Relaxed structures: Fm-3m ScS(100) on Fm-3m MgS(100)

5 cells of ScS(100) on 5 of MgS(100), with [03-1] along [01-3]; the film is strained by −0.5% and −0.5% in the plane and +0.4% along its normal. The learned potential PET-MAD placed the film on the substrate, for up to three pairs of terminations. DFT then relaxed up to 6 Å on each side of the interface, with the rest of the substrate held and the rest of the film rigid, and the same atoms of each slab alone.

The interface (35 Mg, 60 S and 25 Sc atoms), relaxed in r2SCAN+rVV10:
120
Lattice="3.6629 7.3259 0 -7.3259 3.6629 0 0 0 43.2" pbc="T T F"
S -1.833 1.828 6.903
S -5.496 5.491 6.903
S -1.833 5.491 6.903
S 1.83 5.491 6.903
S -1.833 9.153 6.903
Mg -3.666 3.662 7.087
Mg -0.003 3.662 7.087
Mg -3.666 7.325 7.087
Mg -0.003 7.325 7.087
Mg 3.66 7.325 7.087
Mg -1.832 1.831 9.514
Mg -5.495 5.494 9.514
Mg -1.832 5.494 9.514
Mg 1.831 5.494 9.514
Mg -1.832 9.156 9.514
S -3.664 3.66 9.594
S -0.001 3.66 9.594
S -3.664 7.323 9.594
S -0.001 7.323 9.594
S -3.664 10.986 9.594
Mg 0 0 12.158
S -1.832 1.831 12.158
Mg -3.663 3.663 12.158
Mg 0 3.663 12.158
S -5.494 5.494 12.158
S -1.832 5.494 12.158
S 1.831 5.494 12.158
Mg -3.663 7.326 12.158
Mg 0 7.326 12.158
S -1.832 9.157 12.158
S 0 0 14.748
Mg -1.832 1.831 14.748
S -3.663 3.663 14.748
S 0 3.663 14.748
Mg -5.494 5.494 14.748
Mg -1.832 5.494 14.748
Mg 1.831 5.494 14.748
S -3.663 7.326 14.748
S 0 7.326 14.748
Mg -1.832 9.157 14.748
Mg 0 0 17.338
S -1.832 1.831 17.338
Mg -3.663 3.663 17.338
Mg 0 3.663 17.338
S -5.494 5.494 17.338
S -1.832 5.494 17.338
S 1.831 5.494 17.338
Mg -3.663 7.326 17.338
Mg 0 7.326 17.338
S -1.832 9.157 17.338
S -7.3 3.671 19.914
S -3.666 3.698 19.948
S 0.002 3.662 19.927
S -3.662 7.291 19.95
S -0.025 7.317 19.914
Mg -1.838 1.812 19.957
Mg -5.514 5.5 19.953
Mg -1.81 5.488 19.959
Mg 1.837 5.514 19.959
Mg -1.831 9.156 19.971
Mg -3.634 3.669 22.448
Mg 0 3.66 22.449
Mg -3.693 7.321 22.45
S -1.851 1.797 22.497
S 1.849 5.531 22.501
Mg -0.015 7.342 22.473
Mg -3.648 10.972 22.469
S -1.831 9.156 22.561
S -1.778 5.462 22.738
S -5.548 5.523 22.752
S -0.698 7.676 25.639
S -2.928 10.598 25.644
S -1.449 2.551 25.706
S 1.486 4.734 25.707
S -3.644 5.474 25.724
Sc -1.1 5.11 25.79
Sc -6.188 5.838 25.78
Sc 1.851 7.305 25.903
Sc -4.019 2.91 25.953
Sc -3.271 8.038 25.954
Sc -1.438 2.551 28.305
Sc 1.476 4.734 28.306
Sc -3.645 5.473 28.312
Sc -0.701 7.662 28.305
Sc -2.925 10.613 28.305
S -4.013 2.908 28.421
S -1.081 5.11 28.364
S -6.207 5.838 28.361
S 1.85 7.306 28.403
S -3.275 8.039 28.422
S -1.446 2.544 30.977
Sc -4.01 2.911 30.977
S 1.484 4.742 30.977
Sc -1.08 5.108 30.977
S -3.644 5.475 30.977
Sc -6.208 5.841 30.977
Sc 1.85 7.306 30.977
S -0.714 7.672 30.977
Sc -3.278 8.039 30.977
S -2.912 10.603 30.977
S -4.013 2.905 33.522
S -1.082 5.102 33.522
S -6.21 5.835 33.522
S 1.848 7.3 33.522
S -3.28 8.033 33.522
Sc -1.447 2.539 33.607
Sc 1.484 4.736 33.607
Sc -3.645 5.469 33.607
Sc -0.714 7.667 33.607
Sc -2.912 10.597 33.607
Sc -4.012 2.907 35.985
Sc -1.082 5.105 35.985
Sc -6.21 5.837 35.985
Sc 1.849 7.302 35.985
Sc -3.279 8.035 35.985
S -1.448 2.54 36.298
S 1.482 4.738 36.298
S -3.646 5.47 36.298
S -0.715 7.668 36.298
S -2.913 10.598 36.298

The strained slab of Fm-3m ScS(100) alone (25 S and 25 Sc atoms), relaxed in r2SCAN+rVV10:
50
Lattice="3.6629 7.3259 0 -7.3259 3.6629 0 0 0 24" pbc="T T F"
S -1.447 2.545 6.638
S 1.484 4.743 6.638
S -3.645 5.476 6.638
S -0.714 7.673 6.638
S -2.912 10.604 6.638
Sc -4.011 2.912 6.976
Sc -1.081 5.109 6.976
Sc -6.209 5.842 6.976
Sc 1.85 7.307 6.976
Sc -3.279 8.04 6.976
Sc -1.447 2.545 9.317
Sc 1.484 4.743 9.317
Sc -3.644 5.476 9.317
Sc -0.714 7.674 9.317
Sc -2.912 10.604 9.317
S -4.011 2.912 9.447
S -1.08 5.11 9.447
S -6.209 5.842 9.447
S 1.85 7.307 9.447
S -3.278 8.04 9.447
S -1.447 2.549 12.005
Sc -4.011 2.915 12.005
S 1.484 4.747 12.005
Sc -1.08 5.113 12.005
S -3.644 5.479 12.005
Sc -6.208 5.846 12.005
Sc 1.85 7.311 12.005
S -0.714 7.677 12.005
Sc -3.278 8.043 12.005
S -2.912 10.608 12.005
S -4.013 2.909 14.549
S -1.083 5.107 14.549
S -6.211 5.84 14.549
S 1.848 7.305 14.549
S -3.28 8.037 14.549
Sc -1.447 2.543 14.635
Sc 1.483 4.741 14.635
Sc -3.645 5.474 14.635
Sc -0.715 7.672 14.635
Sc -2.912 10.602 14.635
Sc -4.012 2.912 17.013
Sc -1.082 5.109 17.013
Sc -6.21 5.842 17.013
Sc 1.849 7.307 17.013
Sc -3.279 8.04 17.013
S -1.448 2.545 17.326
S 1.482 4.742 17.326
S -3.646 5.475 17.326
S -0.716 7.673 17.326
S -2.914 10.603 17.326
